Relaxed structures: amorphous Si92Al8 oxynitride with 77% N

A learned potential made each cell by melting and quenching, and DFT then relaxed it at 0 K.

A cell of the glass, with its volume free (Al3N45O13Si38), relaxed in r2SCAN+rVV10:
99
Lattice="10.2898 0 0 0 10.2898 0 0 0 10.2898" pbc="T T T"
N 4.9 8.4 0.049
Al 7.44 6.307 0.091
Si 2.004 9.779 0.061
Si 3.572 7.382 0.318
Al 4.051 1.682 0.434
Si 10.185 4.612 0.378
O 2.156 2.417 0.599
N 0.709 6.155 0.69
N 8.714 9.225 0.756
N 5.737 0.788 0.969
N 3.285 0.033 1.142
Si 9.64 0.304 1.18
Si 4.922 9.65 1.224
N 4.73 3.127 1.284
Si 4.232 4.735 1.387
N 0.949 10.058 1.408
N 7.499 2.981 1.572
O 7.59 6.986 1.723
N 0.039 3.542 1.758
Si 6.01 2.165 1.95
Si 1.71 3.192 2.039
Si 1.864 6.157 2.011
N 3.086 7.37 1.969
N 2.621 4.623 2.081
Si 8.132 8.401 2.154
O 5.202 5.52 2.476
Si 2.179 0.192 2.6
Si 8.916 2.778 2.61
N 9.329 1.036 2.7
N 4.904 9.114 2.852
N 2.11 1.862 3.103
N 7.376 9.586 3.151
O 1.347 6.585 3.476
Si 3.674 8.088 3.459
N 5.722 1.657 3.644
N 9.363 8.378 3.68
Si 5.911 10.148 3.788
Si 8.807 10.158 3.829
N 2.473 9.381 4.04
Si 5.446 5.764 4.052
N 8.741 3.249 4.193
O 1.147 4.06 4.246
O 6.742 6.696 4.396
Si 0.2 7.173 4.355
N 9.302 5.951 4.49
Si 2.024 2.664 4.604
Si 9.829 4.349 4.637
N 4.229 6.878 4.659
O 5.73 4.305 4.776
Si 8.159 7.134 4.91
Si 5.251 2.713 4.966
N 3.547 3.072 5.271
O 8.717 0.443 5.357
N 5.886 9.714 5.396
N 0.903 1.971 5.657
Si 2.267 9.532 5.844
N 0.644 7.186 6.039
Si 10.055 0.869 6.239
N 8.368 8.057 6.308
Si 3.892 6.9 6.408
N 0.606 9.689 6.421
N 5.653 1.879 6.509
O 0.208 4.497 6.508
O 2.989 8.232 6.508
Si 5.009 0.201 6.6
N 3.279 0.431 6.623
N 2.857 5.496 6.554
Si 3.428 3.92 6.807
Al 7.227 9.448 6.773
Si 1.24 5.845 6.85
Si 9.977 8.29 6.979
Si 0.639 2.972 7.073
N 9.65 1.97 7.534
N 2.256 2.962 7.678
N 4.815 4.054 7.83
N 4.899 6.846 7.884
N 5.664 9.614 7.874
Si 2.863 1.365 7.983
Si 5.684 2.581 8.061
N 8.292 10.135 8.231
O 1.13 5.999 8.431
N 9.967 8.095 8.727
Si 8.544 1.434 8.761
Si 5.667 8.218 8.773
O 4.304 1.692 8.872
Si 4.945 5.397 8.921
N 7.159 2.533 8.978
N 1.762 0.721 9.114
N 7.248 7.714 9.207
Si 8.502 8.826 9.345
O 0.52 3.626 9.426
Si 0.87 7.152 9.539
N 2.224 8.174 9.8
Si 0.872 2.072 9.852
N 6.206 4.991 9.966
N 9.598 1.41 10.173
N 8.649 4.914 10.193
N 3.818 5.726 10.229
Si 7.376 3.772 10.263

A cell of the glass, with its volume free (Al4N44O14Si37), relaxed in r2SCAN+rVV10:
99
Lattice="10.2954 0 0 0 10.2954 0 0 0 10.2954" pbc="T T T"
N 4.758 2.836 0.008
Al 3.248 0.14 0.107
Al 1.092 8.072 0.267
N 7.451 3.751 0.422
Si 1.282 5.049 0.709
N 9.863 5.3 0.683
Si 1.001 2.387 0.755
N 1.79 6.588 1.218
Si 9.974 10.288 1.278
N 8.61 1.036 1.42
N 4.802 6.74 1.462
Si 5.326 10.243 1.544
N 1.048 0.975 1.669
Si 4.793 2.737 1.797
N 1.372 3.699 1.827
Si 7.118 4.537 1.918
Al 9.435 6.579 1.935
N 0.139 8.729 1.927
N 3.643 10.168 1.865
N 5.922 1.495 2.021
N 7.549 6.262 2.11
N 5.433 4.251 2.323
Si 6.219 7.365 2.307
Si 7.548 1.759 2.483
N 6.308 9.063 2.494
Si 2.549 0.846 2.657
Si 4.539 5.598 2.747
N 3.399 2.368 2.78
Si 1.871 6.459 2.935
N 7.833 3.375 3.003
Si 2.344 3.608 3.293
N 3.006 5.204 3.336
N 0.237 6.322 3.484
Si 1.07 8.902 3.508
N 2.524 7.892 3.594
N 7.64 0.756 3.807
N 5.388 6.845 3.902
N 1.826 0.135 3.978
Si 6.556 9.778 4.154
Si 4.025 8 4.448
Si 7.855 3.659 4.682
N 4.865 9.517 4.797
Si 9.682 5.955 4.927
N 0.079 9 4.902
N 1.898 3.215 5.013
N 9.436 4.199 5.03
O 6.796 4.837 4.995
N 8.248 7.052 4.979
Si 6.656 6.418 5.256
Si 8.267 0.96 5.375
Si 1.023 0.113 5.473
N 10.018 1.362 5.622
N 7.56 9.623 5.643
Si 0.277 3.038 5.652
O 4.596 3.274 5.67
Si 8.878 8.549 5.69
N 7.39 2.414 5.781
O 3.761 7.313 5.896
Si 3.115 3.501 6.319
Si 4.285 10.171 6.319
N 10.226 6.217 6.506
Si 5.85 2.606 6.571
N 2.502 10.249 6.601
O 5.262 1.077 6.773
O 2.866 4.995 6.911
N 6.131 6.561 6.883
O 0.467 3.51 7.218
N 9.502 8.758 7.239
Si 4.629 7.256 7.271
O 1.785 7.849 7.418
Si 10.076 4.938 7.603
N 4.54 9.017 7.687
O 3.198 2.681 7.783
Si 0.228 7.442 7.758
N 6.028 3.536 7.954
Si 2.565 9.14 7.982
Al 6.816 5.219 8.079
N 8.633 4.822 8.444
Si 2.585 5.517 8.429
O 0.949 5.798 8.551
O 7.392 9.432 8.639
N 3.847 6.614 8.712
Si 9.006 9.08 8.839
Si 5.827 9.295 9.021
O 7.373 1.723 9.266
Si 3.316 3.011 9.394
N 9.953 7.751 9.4
Si 6.327 3.007 9.557
O 6.006 5.42 9.632
N 2.224 9.235 9.599
O 5.927 7.852 9.729
N 9.647 0.032 9.799
N 2.477 4.446 9.772
N 9.947 2.763 10.031
Si 8.972 4.236 10.044
Si 5.001 6.574 10.044
Si 8.763 1.473 10.057
O 2.378 1.834 10.093
N 5.103 10.284 10.124

A cell of the glass, with its volume free (Al3N45O13Si38), relaxed in r2SCAN+rVV10:
99
Lattice="10.216 0 0 0 10.216 0 0 0 10.216" pbc="T T T"
Si 2.151 7.034 0.148
N 1.662 8.636 0.056
N 7.98 1.693 0.219
N 8.951 4.36 0.25
N 6.455 6.828 0.249
Al 3.973 10.156 0.232
Si 9.885 5.746 0.643
Si 4.86 7.251 0.594
N 3.478 4.099 0.681
Si 4.813 2.952 0.879
Si 1.374 1.817 0.952
N 6.3 3.848 1.022
Si 7.941 3.196 1.095
O 8.013 8.928 1.111
N 0.218 0.591 1.161
Al 8.682 0.513 1.328
N 4.452 8.698 1.323
Si 6.373 5.508 1.383
N 2.668 0.631 1.455
Si 1.347 9.585 1.505
O 2.442 6.659 1.826
N 4.863 6.069 1.905
Si 3.422 5.225 1.952
O 1.358 2.975 2.088
O 4.526 2.278 2.371
O 7.565 5.801 2.411
N 10.181 6.073 2.374
N 8.315 2.88 2.782
Si 7.727 8.762 2.773
Si 3.549 1.072 2.918
N 1.196 8.743 2.875
O 7.852 0.176 2.978
Si 4.686 8.392 3.024
Si 1.22 7.13 3.076
O 6.305 8.231 3.141
N 2.827 4.73 3.431
Si 8.802 6.102 3.387
Si 1.889 3.274 3.589
N 4.407 9.981 3.603
N 8.746 7.846 3.774
Al 7.399 1.652 3.948
N 2.571 1.779 4.17
Si 9.2 3.351 4.255
O 0.578 3.589 4.434
N 4.412 7.144 4.368
N 8.692 4.995 4.692
Si 3.208 5.861 4.735
N 1.731 6.912 4.783
N 5.726 1.751 4.893
N 8.778 1.932 5.144
Si 4.891 0.226 5.184
Si 8.456 8 5.442
Si 5.24 3.223 5.639
Si 2.084 0.976 5.692
N 3.818 4.371 5.701
Si 5.453 7.488 5.729
N 0.696 10.11 5.727
N 7.099 6.98 5.767
Si 1.064 8.22 5.984
N 5.766 9.194 6.029
N 3.459 0.02 6.101
Si 7.765 5.399 6.092
O 8.221 9.631 6.054
Si 9.419 0.73 6.173
N 6.495 4.248 6.154
N 9.751 7.511 6.365
N 1.884 2.309 6.83
Si 3.09 3.512 7.025
N 4.37 7.239 7.056
Si 3.639 8.92 7.301
Si 6.939 9.462 7.303
N 4.752 2.684 7.387
N 2.013 8.343 7.446
N 8.483 5.661 7.671
N 9.387 1.255 7.818
Si 6.099 3.899 7.801
N 6.673 0.751 8.002
O 10.171 3.627 8.052
Si 9.097 7.338 8.076
Si 0.746 2.079 8.227
N 2.835 4.716 8.18
Si 4.041 6.001 8.22
Si 5.039 1.158 8.446
N 7.513 8.285 8.369
O 9.885 8.808 8.449
N 7.478 3.283 8.47
O 5.43 5.176 8.491
N 4.255 9.819 8.623
O 1.47 0.549 8.668
Si 7.956 1.66 8.707
Si 8.849 4.315 8.668
Si 1.172 9.205 8.7
N 1.465 2.701 9.728
Si 2.182 4.242 9.722
N 3.678 6.841 9.657
N 9.168 6.965 9.892
N 4.809 1.637 10.044
Si 7.723 7.801 10.012
N 1.217 5.633 10.098

A cell of the glass, with its volume free (Al3N45O13Si38), relaxed in r2SCAN+rVV10:
99
Lattice="10.3847 0 0 0 10.3847 0 0 0 10.3847" pbc="T T T"
N 9.008 2.437 0.125
N 1.147 4.116 0.217
N 8.923 5.251 0.153
Si 9.834 6.759 0.167
Si 10.063 1.063 0.281
N 6.247 6.422 0.376
N 1.442 1.534 0.696
N 3.894 2.772 0.689
Si 7.261 5.046 0.665
Si 4.601 6.294 0.862
N 6.509 1.219 1.012
O 4.062 7.834 0.986
N 9.136 0.046 1.279
Si 2.429 0.164 1.33
Si 2.187 3.125 1.257
Si 8.928 8.719 1.396
Si 4.938 1.776 1.667
N 10.188 7.589 1.69
Si 7.602 0.315 2.058
N 3.925 0.463 2.109
N 7.277 4.632 2.307
N 4.578 5.371 2.306
N 7.507 8.962 2.381
O 1.335 10.016 2.419
O 1.951 6.409 2.541
N 2.36 3.717 2.928
O 10.037 5.266 2.946
Si 0.425 6.731 3.001
N 5.39 2.637 3.124
Si 5.752 4.341 3.071
Si 3.009 5.313 3.084
Si 8.479 5.156 3.402
O 7.538 1.05 3.5
O 10.302 1.61 3.621
Si 3.713 0.067 3.78
O 8.01 6.654 3.768
Si 1.015 0.437 3.872
Si 7.406 8.134 3.88
N 3.197 8.816 3.931
Si 6.19 1.592 4.268
N 2.503 1.106 4.352
O 0.167 7.386 4.467
N 5.178 0.297 4.634
N 8.493 3.999 4.621
N 3.532 6.062 4.602
Si 4.241 7.664 4.559
Al 2.343 2.889 4.72
Al 9.883 2.888 4.679
N 5.921 8.064 4.688
N 5.851 4.702 4.761
O 8.401 8.902 4.936
N 0.679 9.799 5.16
Si 9.914 8.62 5.425
Si 7.12 3.879 5.553
Si 4.363 4.953 5.618
Al 2.241 8.903 5.598
N 0.815 3.419 5.725
N 6.782 2.23 5.753
Si 5.536 9.434 5.76
N 3.601 3.5 5.928
N 4.103 8.608 6.264
O 8.943 0.874 6.949
N 10.028 5.933 6.904
N 1.976 7.5 6.866
Si 7.315 1.24 7.002
N 7.268 4.637 7.046
N 4.675 6.013 7.019
N 6.451 10.094 6.984
Si 0.545 4.359 7.103
N 9.947 8.59 7.209
Si 3.582 7.386 7.329
Si 6.24 5.856 7.504
Si 3.121 3.161 7.553
Si 0.521 7.208 7.674
Si 8.676 5.343 7.79
N 2.546 1.664 8.005
N 2.036 4.527 7.979
Si 9.543 10.076 7.994
N 9.664 3.971 8.309
N 7.402 6.718 8.311
O 4.515 3.456 8.393
N 6.82 1.482 8.674
Si 6.661 10.127 8.695
O 3.748 7.729 8.869
O 8.227 9.758 8.896
N 0.259 0.317 9.185
Si 1.945 0.806 9.224
N 0.787 6.636 9.394
Si 1.975 5.257 9.544
N 5.866 8.987 9.665
Si 7.006 7.604 9.774
Si 4.636 3.834 9.944
Si 9.856 3.869 10.009
Si 4.134 8.774 10.03
N 3.659 5.323 10.148
N 2.901 9.982 10.141
Si 7.239 2.234 10.159
N 6.403 3.783 10.229
N 8.562 7.883 10.351

A cell of the glass, with its volume free (Al3N45O13Si38), relaxed in r2SCAN+rVV10:
99
Lattice="10.6379 0 0 0 10.6379 0 0 0 10.6379" pbc="T T T"
O 10.225 4.696 0.287
N 3.492 1.647 0.525
Si 4.406 0.231 1.074
Si 6.979 1.569 1.084
N 5.811 2.799 1.109
N 0.765 1.518 1.158
N 6.149 5.479 1.3
Al 7.699 9.32 1.506
N 9.51 9.645 1.518
Si 7.629 6.354 1.551
N 6.162 0.142 1.733
Si 0.108 0.112 1.898
Si 10.491 5.185 1.887
N 0.258 6.95 2.065
N 8.156 2.114 2.171
Si 5.719 4.126 2.2
N 1.799 5.089 2.312
N 8.711 5.32 2.288
N 1.196 9.478 2.369
N 7.443 7.769 2.469
Si 10.341 8.482 2.489
N 3.906 10.406 2.639
Si 0.595 2.325 2.743
Si 8.558 3.73 2.771
Si 2.749 9.249 2.782
N 10.275 3.696 2.901
O 4.279 4.022 2.891
Si 1.648 6.601 3.038
Si 2.718 4.104 3.294
N 3.088 7.655 3.257
N 10.341 0.985 3.37
O 2.082 2.609 3.372
Si 5.701 10.48 3.43
Si 8.655 1.151 3.522
N 6.878 3.934 3.578
N 7.694 10.362 3.756
Si 6.769 7.82 4.024
N 5.444 8.919 4.1
N 9.92 8.671 4.156
O 5.524 1.313 4.265
N 5.751 6.45 4.485
Si 4.384 7.61 4.466
N 1 6.547 4.634
Si 6.471 2.556 4.708
N 8.143 2.148 4.886
N 2.904 4.791 4.931
Si 8.635 9.508 4.942
Si 6.607 5.075 5.036
Si 0.206 7.877 5.321
N 7.687 8.152 5.417
N 5.598 3.766 5.667
Si 1.478 5.414 5.809
Si 3.941 3.874 5.868
O 3.756 7.711 5.957
N 1.286 9.036 6.038
N 8.026 5.337 6.067
N 9.288 10.594 6.17
N 0.38 4.195 6.287
O 0.937 1.258 6.351
Si 8.477 1.503 6.445
Si 8.263 7.058 6.577
Si 0.369 10.436 6.646
N 9.935 7.324 6.675
Si 9.436 4.418 6.925
Si 2.455 8.006 6.884
N 3.067 3.114 6.971
N 6.954 1.616 7.198
Al 1.211 2.74 7.189
N 1.737 6.436 7.223
O 9.154 2.788 7.333
N 3.864 0.499 7.468
Si 5.571 0.805 7.649
Si 0.185 6.69 8.03
O 7.7 7.459 8.022
Si 3.426 2.001 8.177
N 5.88 9.854 8.159
O 0.346 10.173 8.256
N 9.757 5.336 8.398
N 2.824 8.751 8.388
Si 4.15 9.789 8.624
N 5.062 2.206 8.891
Al 7.038 2.517 8.904
N 1.919 2.124 8.996
Si 1.314 9.221 9.142
O 0.491 7.784 9.239
O 5.854 6.577 9.489
N 7.427 4.188 9.616
Si 7.267 7.46 9.57
Si 6.391 10.16 9.791
Si 8.957 5.089 9.924
N 7.209 1.059 10.108
O 4.526 4.365 10.149
Si 6.004 5.136 10.23
N 4.651 10.015 10.273
O 1.754 10.248 10.339
N 7.246 8.899 10.409
Si 1.888 1.309 10.507
Si 4.613 2.762 10.502
N 8.286 6.534 10.589

A cell of the glass, with its volume free (Al4N44O14Si37), relaxed in r2SCAN+rVV10:
99
Lattice="10.5625 0 0 0 10.5625 0 0 0 10.5625" pbc="T T T"
Al 9.611 1.388 0.08
Si 3.181 4.041 0.093
Si 9.202 4.715 0.061
Si 6.706 6.216 0.139
O 7.989 0.867 0.174
O 1.409 8.837 0.368
N 3.547 10.456 0.812
Al 5.103 9.398 0.853
N 7.77 7.197 1.208
N 2.687 6.693 1.341
Si 9.419 6.726 1.299
N 5.468 6.379 1.405
O 10.543 1.615 1.483
O 3.584 4.298 1.644
N 9.524 5.002 1.706
Si 1.585 7.93 1.719
Si 3.992 5.788 2.174
N 10.545 7.637 2.284
Si 3.125 0.233 2.379
Si 6.518 7.407 2.414
N 5.892 9.021 2.475
O 2.431 8.991 2.75
Si 0.475 1.771 3.008
N 2.063 1.236 3.179
Si 9.68 4.285 3.215
O 7.177 0.791 3.273
O 8.587 3.025 3.253
O 0.458 3.379 3.468
N 4.29 0.335 3.631
Si 5.958 10.305 3.623
N 4.268 5.682 3.9
N 6.778 6.659 3.9
Si 8.388 1.608 4.03
Si 10.492 7.295 3.995
N 9.949 0.825 4.079
N 9.666 5.822 4.211
O 1.539 7.246 4.352
Si 2.411 8.624 4.418
Si 5.836 5.14 4.596
Si 2.857 0.78 4.802
Si 8.091 6.129 4.836
N 7.485 4.602 4.944
N 3.915 8.149 5.029
N 1.648 9.99 4.994
N 9.818 8.509 5.103
N 5.447 3.489 5.175
Si 10.534 10.165 5.202
N 6.323 9.931 5.321
Si 3.957 6.482 5.435
N 7.849 1.877 5.655
N 2.789 2.32 5.705
Si 4.841 9.277 5.917
Si 7.033 3.382 5.972
Si 4.459 2.587 6.128
N 3.746 0.025 6.151
Si 6.907 0.637 6.4
N 5.399 5.959 6.369
N 7.992 6.862 6.428
N 2.917 5.907 6.61
Si 9.459 7.673 6.622
O 5.641 1.611 6.783
N 10.393 0.023 6.874
Si 2.227 2.977 7.195
N 0.094 6.715 7.168
Si 6.813 6.069 7.399
Si 1.531 5.986 7.534
N 7.129 4.263 7.589
N 4.829 8.895 7.578
N 3.992 3.28 7.699
N 1.232 4.288 7.724
Al 4.165 5.174 7.782
Si 3.664 10.198 7.762
N 7.622 0.168 7.908
O 9.281 8.526 8.118
Si 9.221 10.208 8.078
Si 0.886 0.385 8.259
N 1.414 1.978 8.326
N 2.208 9.89 8.61
O 4.297 0.732 8.753
Si 4.692 2.258 8.989
N 6.361 6.842 8.99
N 1.763 6.851 9.047
Al 10.556 7.298 8.961
Si 5.487 8.381 9.036
Si 0.684 3.375 9.082
Si 7.407 3.546 9.116
N 6.378 2.193 9.289
N 10.172 0.203 9.369
Si 6.977 0.523 9.542
N 3.852 5.292 9.647
N 9.549 3.254 9.679
N 6.175 9.649 9.961
Si 3.044 6.728 10.133
N 4.017 8.231 10.076
N 9.745 6.316 10.216
Si 2.731 9.496 10.206
O 3.907 2.652 10.324
O 1.554 3.824 10.41
N 7.468 4.693 10.356
